Relaxed point defects in In5Ga3O12 (P63/mmc)

Each is one defect in a periodic cell, named by the atoms that it adds and removes. Nearby atoms may have rearranged, and its site needn't be the most stable one. Unless it was free, the lattice is the bulk crystal's, which may come from another functional.

Ga in place of one O atom (Ga19In30O71, charge -1), relaxed in r2SCAN:
120
Lattice="10.0938 5.8276 0 0 11.6553 0 0 0 12.1963" pbc="T T T"
In 5.007 2.89 0.016
In 0.001 5.874 0.019
In 5.089 8.718 0.016
O 8.385 4.842 0.95
O 0.005 7.841 0.948
O 10.091 7.808 0.949
O 1.731 10.656 0.942
O 3.304 13.56 0.947
O 4.99 4.821 1.049
O 1.684 4.924 1.048
O 3.423 7.737 1.045
O 6.791 7.739 0.952
O 5.105 10.651 1.046
O 8.414 10.746 1.049
O 6.669 13.564 1.048
In 3.192 1.845 3.043
Ga 0.008 2.221 3.042
O 3.369 5.826 3.047
O 0.002 5.871 3.039
Ga 3.501 7.711 3.047
O 5.082 8.722 3.04
Ga 1.944 10.535 2.994
Ga 5.168 10.597 3.047
O 6.734 11.654 3.046
In 10.092 13.798 3.045
O 5.01 14.547 3.042
O 8.152 14.521 3.049
O 1.596 3.164 3.057
Ga 4.938 4.767 3.052
Ga 1.665 5.004 3.05
O 6.568 5.628 3.051
In 6.899 7.672 3.051
O 1.939 8.691 3.062
O 8.504 8.981 3.067
Ga 8.435 10.824 3.05
O 3.539 11.459 3.062
Ga 0.015 11.648 3.092
Ga 6.594 13.541 3.051
Ga 8.175 16.369 3.052
O 3.433 7.736 5.05
O 3.306 1.914 5.14
O 4.987 4.818 5.053
O 1.678 4.935 5.052
O 6.783 7.736 5.148
O 5.112 10.642 5.05
O 1.692 10.679 5.133
O 8.416 10.761 5.052
O 6.662 13.563 5.052
O 10.088 13.664 5.142
O 0 1.971 5.162
O 8.38 4.84 5.167
In 1.669 2.941 6.127
In 5.003 2.889 6.091
In 3.363 5.829 6.111
In 6.712 5.804 6.136
In 0 5.881 6.094
In 1.709 8.745 6.106
In 5.09 8.718 6.094
In 8.425 8.77 6.122
In 3.375 11.631 6.107
In 6.728 11.656 6.112
In 8.382 14.568 6.134
In 10.092 5.829 6.265
O 0.001 3.953 7.076
O 3.412 9.686 7.065
O 6.668 15.504 7.081
O 3.339 3.903 7.17
O 1.709 6.82 7.168
O 5.04 6.77 7.172
O 8.407 6.806 7.209
O 0.007 9.706 7.207
O 6.755 9.731 7.171
O 1.693 12.626 7.205
O 5.043 12.594 7.168
O 8.384 12.64 7.172
O 0.001 0 9.133
O 4.905 2.832 9.142
In 0.001 3.923 9.146
Ga 3.348 3.886 9.147
O 3.364 5.827 9.145
O 6.727 5.928 9.149
O 0 5.992 9.14
Ga 1.692 6.813 9.142
Ga 5.054 6.782 9.149
O 5.189 8.66 9.135
In 3.398 9.694 9.135
Ga 6.747 9.715 9.147
O 6.73 11.657 9.144
Ga 1.687 12.628 9.148
Ga 5.04 12.611 9.142
Ga 8.402 12.641 9.15
O 1.772 2.863 9.156
In 6.697 3.866 9.151
Ga 8.406 6.803 9.152
O 1.598 8.689 9.17
O 8.324 8.694 9.162
Ga 0.002 9.708 9.15
O 3.368 11.756 9.169
O 8.5 14.517 9.155
O 1.674 0.966 11.095
O 3.348 3.901 11.125
O 1.707 6.797 11.121
O 5.043 6.773 11.124
O 8.415 6.794 11.094
O 0 9.722 11.095
O 6.746 9.732 11.123
O 5.061 12.606 11.121
O 8.389 12.633 11.127
O 6.673 3.852 11.222
O 0.002 3.954 11.218
O 3.429 9.675 11.21
In -0.001 0.001 12.076
In 1.713 8.733 12.138
In 3.387 11.633 12.138
In 1.67 2.939 12.158
In 3.366 5.826 12.186
In 6.714 5.805 12.167
In 8.423 8.766 12.153
In 6.731 11.655 12.188
In 8.384 14.568 12.164

Ga in place of one O atom (Ga19In30O71, charge -3), loosely relaxed in r2SCAN:
120
Lattice="10.0938 5.8276 0 0 11.6553 0 0 0 12.1963" pbc="T T T"
In 5.037 2.93 0.002
In 5.047 8.755 0.015
In 0.023 11.609 0.008
In 6.734 5.792 0.054
In 1.737 8.753 0.122
In 1.686 2.937 0.159
In 6.702 11.686 0.158
O 6.776 7.787 0.912
O 10.074 13.579 0.935
O 10.016 7.716 0.996
O 3.395 13.567 0.978
O 6.752 13.695 1.043
O 8.437 16.424 1.042
O 4.996 4.883 1.062
O 1.666 4.988 1.06
O 3.439 7.74 1.095
O 8.436 10.618 1.071
O 1.743 10.738 1.068
O 4.962 10.684 1.07
O 1.582 2.985 2.775
O 6.617 11.743 2.791
Ga 0.093 1.81 2.901
O 6.737 5.681 2.935
O 1.799 8.775 2.923
O 0.005 11.534 2.927
O 5.116 3.008 3.032
Ga 1.693 4.856 3.016
In 6.713 7.744 2.97
Ga 5.036 10.706 3.046
Ga 8.351 10.675 2.955
Ga 6.687 13.631 3.012
In 10.091 13.579 3.008
Ga 8.409 16.459 3.016
In 3.354 1.945 3.073
Ga 5.033 4.876 3.064
O 3.364 5.836 3.078
Ga 3.386 7.767 3.078
O 4.963 8.82 3.066
Ga 1.692 10.646 3.066
O 8.3 14.591 3.131
O 8.602 8.663 3.188
O 3.348 11.533 3.194
O 10.084 11.503 3.255
O 0.377 1.653 4.83
O 7.961 10.662 4.76
O 1.817 4.725 5.001
O 5.073 4.887 5.038
O 8.421 4.901 5.001
O 3.376 7.774 5.037
O 6.661 13.595 4.99
O 6.681 7.68 5.08
O 0.052 7.869 5.108
O 1.659 10.591 5.055
O 5.088 10.684 5.053
O 3.358 1.97 5.156
In 8.616 8.486 5.419
In 0.08 5.883 5.844
In 3.366 11.64 6.018
In 8.381 14.597 6.008
In 5.035 2.915 6.12
In 3.403 5.827 6.085
In 5.116 8.762 6.092
In 0.032 11.58 6.148
In 6.713 11.724 6.121
In 1.673 2.867 6.207
In 6.734 5.829 6.187
In 1.712 8.737 6.221
O 6.716 3.881 7.051
O 3.443 9.738 7.061
O 3.378 3.929 7.179
O 8.461 6.669 7.173
O 1.775 6.783 7.164
O 5.03 6.842 7.162
Ga 9.002 10.017 7.17
O 1.702 12.549 7.188
O 4.996 12.606 7.18
O 10.041 15.513 7.198
O 6.953 9.868 7.292
O 8.117 12.904 7.285
O 1.626 8.716 9.025
O 1.835 2.848 9.068
O 6.713 5.933 9.076
Ga 1.732 6.838 9.14
Ga 8.42 6.75 9.137
O 5.204 8.702 9.11
In 3.417 9.73 9.149
In 6.746 15.526 9.128
Ga 1.688 0.976 9.182
O 4.946 2.857 9.158
Ga 3.383 3.902 9.178
O 3.4 5.834 9.185
Ga 5.067 6.816 9.165
Ga 0.04 9.716 9.181
Ga 6.758 9.761 9.249
O 0.037 11.642 9.17
O 6.707 11.686 9.229
Ga 5.058 12.632 9.17
Ga 8.391 12.661 9.164
In 0.035 3.921 9.253
O 3.372 11.788 9.277
O 0.033 6.121 9.422
O 8.549 14.557 9.41
O 8.212 8.57 9.56
O 8.425 6.599 11.145
O 5.074 6.814 11.134
O 1.802 6.887 11.148
O 1.646 1.029 11.156
O 3.324 3.902 11.163
O 6.676 3.914 11.215
O 0.134 9.714 11.159
O 3.366 9.686 11.229
O 6.66 9.819 11.218
O 5.081 12.65 11.173
O 8.317 12.58 11.193
O 0.066 3.883 11.3
In 0.02 5.887 12.044
In 8.386 8.686 11.973
In 3.366 11.678 12.098
In 8.424 14.572 12.053
In 3.386 5.852 12.173

Ga in place of one O atom (Ga19In30O71, charge +4, atomic moments summing to 0.7 μB), loosely relaxed in r2SCAN:
120
Lattice="10.0938 5.8276 0 0 11.6553 0 0 0 12.1963" pbc="T T T"
In 1.709 2.941 0.041
In 8.384 8.769 0.041
In 0 5.805 0.128
In 0 11.588 0.096
In 6.679 5.772 0.2
In 3.415 11.599 0.202
O 0 7.804 0.913
O 3.348 1.969 0.99
O 4.95 4.793 1.03
O 3.387 7.696 0.992
O 6.745 7.797 0.99
O 5.144 10.621 1.03
O 6.707 13.523 0.992
O -0.001 1.942 1.064
O 1.72 4.785 1.126
O 1.607 10.642 1.109
O 8.373 10.613 1.126
O 8.486 16.47 1.109
Ga 0 1.932 2.879
O 0 5.713 2.945
O 6.683 5.694 2.895
O 3.41 11.521 2.895
Ga 5.011 4.823 3.035
Ga 3.376 7.719 3.015
In 6.697 7.76 3.045
O 1.806 8.724 2.97
O 4.914 8.788 3.012
Ga 1.783 10.594 3.02
Ga 5.083 10.651 3.034
Ga 6.718 13.546 3.015
In 3.398 13.587 3.045
O 5.181 14.616 3.011
O 8.288 14.554 2.97
Ga 8.31 16.423 3.019
Ga 1.676 4.882 3.069
O 3.361 5.8 3.057
In 0 7.771 3.053
Ga 8.418 10.709 3.07
O 6.734 11.627 3.057
O 0 0.091 3.328
O 1.495 2.913 3.442
O 8.6 8.74 3.443
O 1.817 10.545 4.949
O 8.277 16.374 4.949
O 5.044 4.863 5.015
O 1.653 5.022 5.037
O 3.363 7.749 5.022
O 5.05 10.691 5.015
O 8.44 10.848 5.037
O 6.731 13.578 5.022
O 6.583 7.736 5.106
O 3.513 13.564 5.105
O 0 7.808 5.167
In 0 11.353 5.592
In 1.902 3.085 5.81
In 8.193 8.912 5.814
In 6.708 5.83 6.093
In 3.421 5.873 6.089
In 1.719 8.677 6.128
In 4.978 8.758 6.095
In 3.386 11.657 6.093
In 6.673 11.701 6.089
In 8.375 14.505 6.128
In 5.116 14.586 6.096
In 0 5.888 6.2
O 1.394 1.105 6.52
O 8.703 6.933 6.526
O 0.001 3.549 6.925
O 3.389 3.921 7.12
O 6.761 3.916 7.077
O 3.333 9.743 7.077
O 6.704 9.749 7.121
O 1.745 6.764 7.181
O 5.049 6.808 7.171
O 0 9.796 7.178
O 5.044 12.635 7.171
O 8.347 12.592 7.181
Ga 0.005 1.736 7.573
O -0.001 5.946 8.945
O 6.838 6.005 8.948
O 3.255 11.831 8.949
O 0 0.496 9.007
O 1.711 2.772 8.968
O 8.381 8.605 8.97
Ga 3.363 3.871 9.091
Ga 5.074 6.799 9.13
Ga 0 9.537 9.092
Ga 6.73 9.7 9.092
Ga 5.018 12.627 9.131
O 4.948 2.861 9.153
In 6.737 3.91 9.163
In 0 3.968 9.248
O 3.406 5.799 9.16
Ga 1.732 6.742 9.158
O 1.609 8.613 9.161
O 5.145 8.688 9.156
In 3.356 9.736 9.163
O 6.686 11.627 9.16
Ga 8.361 12.57 9.158
O 8.484 14.441 9.161
Ga 8.316 6.838 9.562
Ga 1.778 12.662 9.565
O 0.001 9.842 10.996
O 3.288 3.837 11.06
O 1.652 6.692 11.122
O 5.124 6.732 11.1
O 6.805 9.666 11.061
O 8.442 12.52 11.122
O 4.969 12.56 11.1
O 6.754 3.924 11.247
O 3.34 9.752 11.247
O 0 3.858 11.289
O 8.413 6.76 11.351
O 1.682 12.587 11.353
In 3.372 5.79 12.126
In 5.055 8.703 12.136
In 6.721 11.618 12.127
In 5.039 14.531 12.137
In 1.693 8.692 12.153
In 8.401 14.519 12.153

Ga in place of one O atom (Ga19In30O71, charge -2, atomic moments summing to 0.7 μB), loosely relaxed in r2SCAN:
120
Lattice="10.0938 5.8276 0 0 11.6553 0 0 0 12.1963" pbc="T T T"
In 0.017 11.612 0.021
In 1.683 2.908 0.065
In 6.738 5.799 0.068
In 1.734 8.741 0.058
In 6.699 11.66 0.125
O 0.006 7.718 0.924
O 6.759 7.785 0.94
O 1.679 4.939 1.016
O 10.042 7.722 1.004
O 8.465 10.667 1.04
O 3.378 13.58 0.979
O 5.034 4.852 1.062
O 3.435 7.757 1.059
O 1.715 10.704 1.068
O 5.001 10.658 1.071
O 6.717 13.649 1.067
O 8.449 16.473 1.092
O 1.556 2.957 2.849
Ga 1.766 4.827 2.934
O 1.794 8.78 2.949
Ga 8.364 10.64 2.941
O 6.661 11.695 2.916
Ga 0.02 1.878 2.965
O 6.746 5.698 3.001
O 3.416 5.838 2.959
Ga 3.368 7.754 3.025
In 6.738 7.76 3.019
Ga 5.031 10.681 3.023
O 0.016 11.602 3.002
Ga 6.7 13.616 3.017
In 10.084 13.593 2.984
In 3.342 1.936 3.085
O 5.123 2.988 3.095
Ga 5.058 4.865 3.076
O 8.556 8.736 3.097
O 4.948 8.795 3.123
Ga 1.686 10.654 3.065
O 3.355 11.524 3.133
O 8.295 14.615 3.093
Ga 8.422 16.495 3.073
O 0.025 5.651 3.251
O 8.038 10.566 4.819
O 1.99 4.718 4.886
O 0.085 1.819 4.953
O 8.418 4.874 5.049
O 3.291 7.707 4.992
O 1.639 10.618 5.049
O 5.031 10.652 5.04
O 6.709 13.574 5.009
O 5.09 4.887 5.052
O 6.701 7.741 5.139
O 0.022 7.831 5.088
O 3.313 1.948 5.182
In 0.25 5.735 5.509
In 8.491 8.678 5.81
In 4.969 8.683 5.949
In 6.619 11.682 5.995
In 5.029 2.912 6.099
In 3.417 5.802 6.131
In 3.325 11.631 6.073
In 8.401 14.539 6.073
In 10.091 17.443 6.129
In 6.756 5.828 6.188
In 1.659 8.712 6.201
In 1.636 2.89 6.287
O 3.412 9.686 7.033
O 1.776 6.761 7.149
O 5.028 6.839 7.141
O 6.729 15.506 7.058
O 3.416 3.913 7.202
O 8.469 6.863 7.157
O 1.676 12.496 7.204
O 5.014 12.587 7.162
O 10.033 15.522 7.189
O 7.202 9.908 7.251
O 8.108 12.735 7.342
Ga 8.966 10.962 7.407
O 6.728 5.938 9.014
O 1.619 8.712 9.045
O 5.258 8.717 9.035
O 1.857 2.794 9.128
In 0.029 3.803 9.104
In 6.709 3.885 9.15
Ga 1.721 6.824 9.116
Ga 5.075 6.826 9.132
In 3.435 9.698 9.13
Ga 3.384 3.894 9.179
O 3.407 5.838 9.153
Ga 8.42 6.741 9.165
Ga 0.025 9.705 9.184
Ga 6.82 9.73 9.223
O 0.001 11.624 9.156
O 6.687 11.65 9.249
O 3.38 11.752 9.217
Ga 1.687 12.576 9.18
Ga 5.044 12.612 9.171
O 4.943 14.485 9.174
Ga 8.329 12.718 9.33
O 8.517 14.575 9.309
O 10.089 11.979 9.415
O 8.272 8.559 9.497
O 1.652 0.959 11.145
O 3.35 3.909 11.148
O 5.091 6.81 11.101
O 1.814 6.854 11.127
O 0.067 3.865 11.206
O 6.707 3.903 11.238
O 8.417 6.617 11.157
O 0.077 9.698 11.163
O 3.393 9.686 11.214
O 6.7 9.781 11.194
O 5.067 12.625 11.176
O 8.301 12.637 11.239
In 0.037 5.854 11.995
In 8.417 8.687 12.019
In 3.363 11.66 12.147
In 5.032 2.916 12.189
In 3.411 5.844 12.179
In 5.067 8.738 12.186
In 8.416 14.595 12.183

In in place of one O atom (Ga18In31O71, charge +1), loosely relaxed in r2SCAN:
120
Lattice="10.0938 5.8276 0 0 11.6553 0 0 0 12.1963" pbc="T T T"
In 1.705 2.938 0.015
In 3.365 5.833 0.008
In 3.403 11.656 0.025
In 6.713 5.819 0.067
In 1.711 8.758 0.066
In 8.442 8.758 0.085
In 8.398 14.56 0.067
O 0.05 1.715 0.702
O 1.517 10.828 0.694
O 3.354 1.94 0.988
O 3.47 7.749 1.047
O 0.009 7.804 0.977
O 6.762 7.756 0.976
O 5.091 10.629 1.046
O 8.451 10.8 1.039
O 4.995 4.785 1.053
O 1.652 4.901 1.051
O 6.646 13.594 1.056
O 8.488 16.55 1.249
In 0.103 0.075 2.135
O 1.913 8.726 2.912
O 8.49 8.973 2.891
O 1.476 3.001 2.993
Ga 4.922 4.798 3.03
Ga 1.64 4.878 3.032
O 6.556 5.699 2.997
O 3.322 5.798 3.025
Ga 3.457 7.703 3.03
Ga 5.072 10.637 3.029
Ga 8.401 10.813 3.027
O 3.382 11.452 2.972
O 6.693 11.648 3.027
Ga 6.62 13.533 3.029
O 8.223 14.499 3.005
In 3.243 1.879 3.086
In 6.824 7.754 3.079
In 0.04 7.859 3.074
O 5.053 2.921 3.167
Ga 8.035 4.652 3.183
O 0 5.791 3.177
O 5.013 8.759 3.176
Ga 1.838 10.495 3.432
Ga 9.946 8.002 3.467
O 1.722 4.818 5.04
O 5.032 4.894 5.025
O 3.323 7.738 5.031
O 5.042 10.734 5.042
O 8.367 10.659 5.034
O 6.753 13.569 5.023
O 8.453 16.531 4.994
O 3.291 1.901 5.179
O 6.822 7.751 5.177
O 0.029 7.855 5.167
O 10.08 7.833 5.296
O 1.733 10.648 5.273
In 5.059 2.921 5.974
In 5.042 8.74 5.972
In 10.09 11.65 5.971
In 3.363 5.834 6.093
In 6.737 11.652 6.092
In 6.681 5.84 6.184
In 8.4 14.523 6.176
In 10.091 17.477 6.176
In 1.733 2.972 6.284
In 1.699 8.68 6.296
In 8.362 8.785 6.325
In 3.442 11.668 6.277
O 6.72 3.879 7.036
O 3.44 9.655 7.092
O 10.084 9.813 7.099
O 3.489 3.93 7.17
O 1.66 6.708 7.183
O 8.427 6.718 7.192
O 4.994 6.854 7.159
O 6.635 9.744 7.19
O 1.656 12.606 7.18
O 8.433 12.556 7.155
O 5.148 12.712 7.168
O 10.045 15.586 7.185
O 1.806 2.935 8.951
O 6.674 5.922 9.024
O 1.587 8.68 9.023
O 8.311 8.683 9.009
O 3.448 11.75 8.953
O 8.469 14.476 9.017
Ga 3.393 3.925 9.145
Ga 5.024 6.798 9.147
Ga 8.337 6.798 9.116
Ga 5.096 12.63 9.145
Ga 8.403 12.61 9.142
Ga 1.806 12.695 9.06
Ga 10.062 15.473 9.109
O 3.358 5.847 9.158
Ga 1.685 6.797 9.166
In 3.395 9.692 9.169
Ga 6.732 9.716 9.17
In 10.091 9.746 9.175
O 6.745 11.643 9.163
O 0.031 11.668 9.227
In 6.72 15.533 9.155
O 4.945 2.854 9.294
O 0 5.98 9.306
O 5.182 8.664 9.307
O 1.904 12.752 10.943
O 10.006 15.452 11.045
O 3.322 3.923 11.122
O 5.059 6.722 11.136
O 8.3 6.763 11.05
O 1.735 6.863 11.147
O 6.824 9.722 11.144
O 5.058 12.572 11.126
O 8.356 12.681 11.132
O 0 3.875 11.244
O 3.366 9.714 11.239
O 6.79 3.92 11.274
In 0.105 11.707 11.442
In 5.022 2.899 12.11
In 0.002 5.882 12.098
In 5.098 8.712 12.098
In 6.739 11.656 12.194

In in place of one O atom (Ga18In31O71, charge +3), loosely relaxed in r2SCAN:
120
Lattice="10.0938 5.8276 0 0 11.6553 0 0 0 12.1963" pbc="T T T"
In 3.366 5.832 0.01
In 6.728 11.651 0.009
In 5.074 2.931 0.119
In 5.02 8.757 0.119
In 10.092 11.624 0.119
O 6.789 7.74 0.936
O 0.013 7.845 0.928
O 1.688 10.681 0.857
O 3.304 13.552 0.927
O 8.436 4.872 1.006
O 10.092 7.752 0.97
O 1.73 4.81 1.075
O 5.06 4.922 1.081
O 3.286 7.765 1.076
O 8.362 10.633 1.082
O 5.014 10.755 1.074
O 6.79 13.577 1.075
Ga 2.009 10.497 2.613
Ga 0.004 2.323 2.749
Ga 8.076 16.314 2.788
O 5.116 2.954 2.912
O 0 5.745 2.914
O 4.969 8.786 2.916
In 0.014 7.806 3.013
In 6.754 7.759 3.016
In 3.337 13.568 3.013
Ga 4.968 4.826 3.067
Ga 1.69 4.934 3.07
O 3.358 5.837 3.065
Ga 3.417 7.738 3.074
Ga 5.102 10.654 3.074
Ga 8.401 10.759 3.069
O 6.721 11.649 3.066
Ga 6.662 13.545 3.066
O 1.602 3.05 3.161
O 6.644 5.69 3.162
O 1.843 8.792 3.177
O 8.502 8.872 3.171
O 3.405 11.492 3.176
O 8.252 14.555 3.155
In 0.096 11.627 3.974
O 4.999 4.797 5.032
O 1.655 4.927 5.038
O 3.428 7.764 5.039
O 5.086 10.632 5.041
O 8.439 10.752 5.034
O 6.652 13.585 5.036
O 8.563 16.59 5.029
O 0.01 1.76 5.094
O 0.008 7.774 5.105
O 6.732 7.77 5.105
O 3.365 13.591 5.105
O 1.504 10.79 5.259
In 1.699 2.938 6.033
In 6.712 5.826 6.019
In 8.407 8.756 6.025
In 8.4 14.545 6.024
In 3.367 5.831 6.094
In 1.692 8.723 6.053
In 3.39 11.657 6.056
In 6.73 11.651 6.093
In 5.027 2.904 6.193
In 5.072 8.727 6.196
In 10.092 11.68 6.194
In 0.025 11.653 6.793
O 0 3.815 7.023
O 6.798 3.925 7.016
O 3.322 9.738 7.038
O 5.061 6.737 7.146
O 6.792 9.731 7.148
O 8.363 12.66 7.148
O 3.315 3.912 7.151
O 1.729 6.836 7.155
O 8.326 6.839 7.222
O 5.043 12.57 7.156
O 10.06 15.416 7.248
O 1.791 1.064 7.26
O 0.002 0.002 9.044
O 4.951 2.861 8.984
O 5.157 8.678 8.984
O 10.092 11.771 8.985
In 0 3.892 9.123
Ga 3.395 3.915 9.137
In 6.728 3.885 9.123
O 3.369 5.833 9.13
Ga 1.689 6.766 9.133
Ga 5.022 6.808 9.136
In 3.377 9.706 9.12
Ga 6.71 9.729 9.134
O 6.731 11.649 9.131
Ga 5.084 12.64 9.134
Ga 8.402 12.59 9.137
Ga 1.761 1.03 9.187
Ga 8.341 6.836 9.174
Ga 10.079 15.45 9.182
O 1.81 2.913 9.294
O 6.69 5.943 9.271
O 1.599 8.648 9.29
O 8.293 8.714 9.273
O 3.412 11.773 9.297
O 8.478 14.462 9.288
O 1.631 0.964 11.102
O 3.479 3.918 11.13
O 1.654 6.678 11.117
O 8.443 6.775 11.108
O 4.974 6.873 11.13
O 6.626 9.741 11.126
O 8.441 12.516 11.132
O 5.14 12.714 11.118
O 10.07 15.588 11.101
O 6.711 3.879 11.234
O 3.408 9.687 11.209
O 10.089 9.739 11.229
In 1.741 2.956 12.033
In 6.671 5.858 12.05
In 1.684 8.665 11.984
In 8.354 8.776 12.034
In 3.434 11.693 11.984
In 8.406 14.5 12.045
In 10.081 5.832 12.093

In in place of one O atom (Ga18In31O71, charge +5), relaxed in r2SCAN:
120
Lattice="10.0938 5.8276 0 0 11.6553 0 0 0 12.1963" pbc="T T T"
In 5.02 2.925 0.035
In 5.065 8.751 0.026
In 0.012 5.945 0.212
O 6.757 7.699 0.909
O 3.342 13.503 0.916
O 10.078 13.781 0.886
O 5.056 4.872 1.009
O 3.35 7.746 1.004
O 10.068 7.68 0.993
O 5 10.705 0.999
O 6.755 13.578 1.015
O 1.681 10.646 1.053
O 8.42 16.45 1.052
O 1.258 5.856 2.128
O 8.911 11.643 2.263
O 1.706 3.241 2.586
O 8.378 9.049 2.658
Ga 10.058 7.664 2.842
O 5.141 2.986 2.935
In 0.005 7.578 2.94
O 4.943 8.821 2.932
Ga 5.315 4.821 3.03
O 10.088 5.826 3.038
O 3.883 6 3.031
In 6.709 7.746 2.999
Ga 3.356 7.828 2.985
Ga 1.59 10.62 3.031
Ga 4.78 10.656 3.007
O 6.233 11.809 2.993
In 3.361 13.58 2.998
Ga 6.732 13.651 2.998
Ga 8.498 16.441 3.038
Ga 2.478 4.912 3.089
O 6.897 5.712 3.097
O 1.739 8.766 3.134
Ga 7.625 10.724 3.176
O 3.196 11.541 3.161
O 8.352 14.588 3.176
In 0.013 4.476 3.641
O 0.016 2.48 4.63
O 1.745 4.873 4.87
O 8.377 10.7 4.935
O 5.077 4.806 5.037
O 3.397 7.719 4.989
O 5.049 10.635 5.032
O 6.681 13.524 4.994
O 3.317 1.992 5.079
O 0.005 7.487 5.076
O 6.773 7.808 5.084
O 1.558 10.67 5.065
O 8.514 16.521 5.069
In 1.697 8.67 5.944
In 8.389 14.501 5.913
In 3.311 11.631 6.001
In 1.706 2.931 6.144
In 5.037 2.912 6.114
In 6.779 5.81 6.052
In 3.458 5.854 6.117
In 5.054 8.742 6.108
In 8.394 8.76 6.13
In 6.63 11.682 6.168
In 0 11.454 6.345
In 10.078 11.792 6.584
O 3.32 9.692 7.005
O 6.778 15.502 7.011
O 1.615 1.018 7.097
O 0.004 3.897 7.058
O 5.101 6.806 7.138
O 8.495 6.864 7.103
O 4.964 12.628 7.143
O 3.305 3.952 7.156
O 1.824 6.784 7.199
O 6.799 9.764 7.173
O 8.262 12.639 7.216
O 10.078 15.281 7.155
O 0.001 11.547 8.923
O 10.088 11.784 8.999
O 4.883 2.889 9.103
O 6.786 5.928 9.058
Ga 5.132 6.824 9.107
Ga 8.456 6.752 9.099
O 5.207 8.713 9.106
Ga 0 9.582 9.124
In 3.369 9.686 9.082
O 3.303 11.757 9.123
Ga 1.636 12.586 9.098
Ga 4.953 12.655 9.109
In 6.724 15.513 9.087
O 1.755 2.849 9.245
Ga 3.339 3.911 9.153
O 3.435 5.828 9.236
Ga 1.746 6.763 9.196
Ga 6.752 9.738 9.158
O 6.652 11.658 9.218
Ga 8.34 12.587 9.217
In 0.006 3.911 9.267
O 1.609 8.605 9.269
O 8.345 8.675 9.303
O 8.484 14.43 9.328
O 8.495 6.663 11.061
O 5.153 6.849 11.07
O 0.015 9.725 11.059
O 1.571 12.534 11.068
O 4.953 12.691 11.072
O 3.247 3.94 11.24
O 6.673 3.854 11.182
O 1.672 6.634 11.192
O 3.403 9.671 11.176
O 6.818 9.78 11.235
O 8.414 12.434 11.214
O -0.001 4 11.51
In 3.515 5.918 12.028
In 8.392 8.562 12.012
In 1.686 2.748 12.089
In 6.767 5.765 12.145
In 1.697 8.731 12.098
In 3.313 11.602 12.092
In 6.562 11.748 12.058
In 8.394 14.559 12.064
In 10.09 17.348 12.192

In in place of one O atom (Ga18In31O71, charge +2, atomic moments summing to 0.8 μB), loosely relaxed in r2SCAN:
120
Lattice="10.0938 5.8276 0 0 11.6553 0 0 0 12.1963" pbc="T T T"
In 3.363 5.837 0.002
In 6.734 11.647 0.002
In 5.067 2.926 0.109
In 5.031 8.744 0.11
In 10.089 11.638 0.113
O 10.088 7.802 0.845
O 1.714 10.66 0.821
O 0.028 7.847 0.926
O 6.806 7.752 0.93
O 3.297 13.554 0.917
O 1.724 4.815 1.059
O 5.034 4.9 1.073
O 8.462 4.888 1.113
O 3.305 7.752 1.067
O 8.365 10.642 1.07
O 5.031 10.741 1.056
O 6.757 13.564 1.07
Ga 10.045 8.057 2.646
Ga 1.908 10.508 2.622
O 5.083 2.935 2.927
Ga 8.036 4.64 2.91
O -0.001 5.763 2.921
O 4.988 8.773 2.925
In 0.03 7.826 3.014
In 6.79 7.765 3.017
In 3.287 13.549 3.009
O 1.538 3.028 3.127
Ga 4.932 4.813 3.059
Ga 1.666 4.906 3.064
O 6.576 5.705 3.112
O 3.334 5.824 3.064
Ga 3.431 7.727 3.063
Ga 5.081 10.643 3.061
Ga 8.404 10.77 3.064
O 3.39 11.468 3.133
O 6.707 11.634 3.063
Ga 6.635 13.523 3.058
O 8.232 14.496 3.09
O 1.875 8.77 3.17
O 8.521 8.903 3.181
In 0.15 11.731 3.986
O 8.521 16.564 4.827
O 4.994 4.791 5.032
O 1.659 4.912 5.041
O 3.441 7.76 5.039
O 5.083 10.635 5.041
O 8.442 10.763 5.039
O 6.651 13.586 5.031
O 3.355 1.937 5.106
O 0.009 7.794 5.109
O 6.754 7.765 5.11
O 0.037 1.722 5.34
O 1.508 10.819 5.352
In 6.708 5.825 6.016
In 1.697 8.746 6.038
In 8.427 8.75 6.039
In 8.401 14.55 6.022
In 1.707 2.942 6.074
In 3.365 5.838 6.09
In 3.403 11.661 6.067
In 6.738 11.65 6.089
In 5.027 2.902 6.174
In 5.083 8.72 6.183
In 10.092 11.696 6.184
In 0.089 11.702 6.843
O 0.003 3.863 7.043
O 3.343 9.726 7.041
O 6.803 15.582 7.003
O 5.057 6.734 7.144
O 1.728 6.855 7.148
O 6.802 9.726 7.144
O 8.361 12.668 7.147
O 3.327 3.921 7.159
O 8.303 6.771 7.23
O 5.059 12.575 7.161
O 10.02 15.451 7.24
O 1.881 12.736 7.327
O 4.953 2.86 8.994
O 5.168 8.669 8.985
O 10.09 11.795 8.991
O 0.018 0.013 9.062
Ga 3.398 3.925 9.141
In 6.725 3.884 9.13
O 3.36 5.845 9.126
Ga 1.682 6.789 9.125
Ga 5.022 6.802 9.139
In 3.385 9.699 9.118
Ga 6.722 9.717 9.124
In 10.092 9.737 9.123
O 6.742 11.641 9.127
Ga 5.098 12.636 9.138
Ga 8.401 12.6 9.143
Ga 1.8 1.041 9.222
Ga 8.334 6.807 9.177
Ga 10.059 15.465 9.18
O 1.812 2.931 9.315
O 6.675 5.929 9.254
O 1.583 8.673 9.28
O 8.304 8.688 9.255
O 3.443 11.759 9.329
O 8.469 14.467 9.263
O 1.646 0.958 11.108
O 3.486 3.928 11.121
O 1.658 6.695 11.107
O 8.421 6.738 11.107
O 4.993 6.855 11.132
O 6.638 9.736 11.106
O 8.433 12.545 11.136
O 5.15 12.713 11.116
O 10.037 15.584 11.106
O 3.428 9.664 11.199
O 10.083 9.782 11.204
O 6.728 3.886 11.254
In 1.738 2.969 12.011
In 1.69 8.674 11.978
In 8.36 8.779 11.997
In 3.443 11.677 11.992
In 6.678 5.844 12.11
In 10.08 5.821 12.099
In 8.399 14.514 12.111
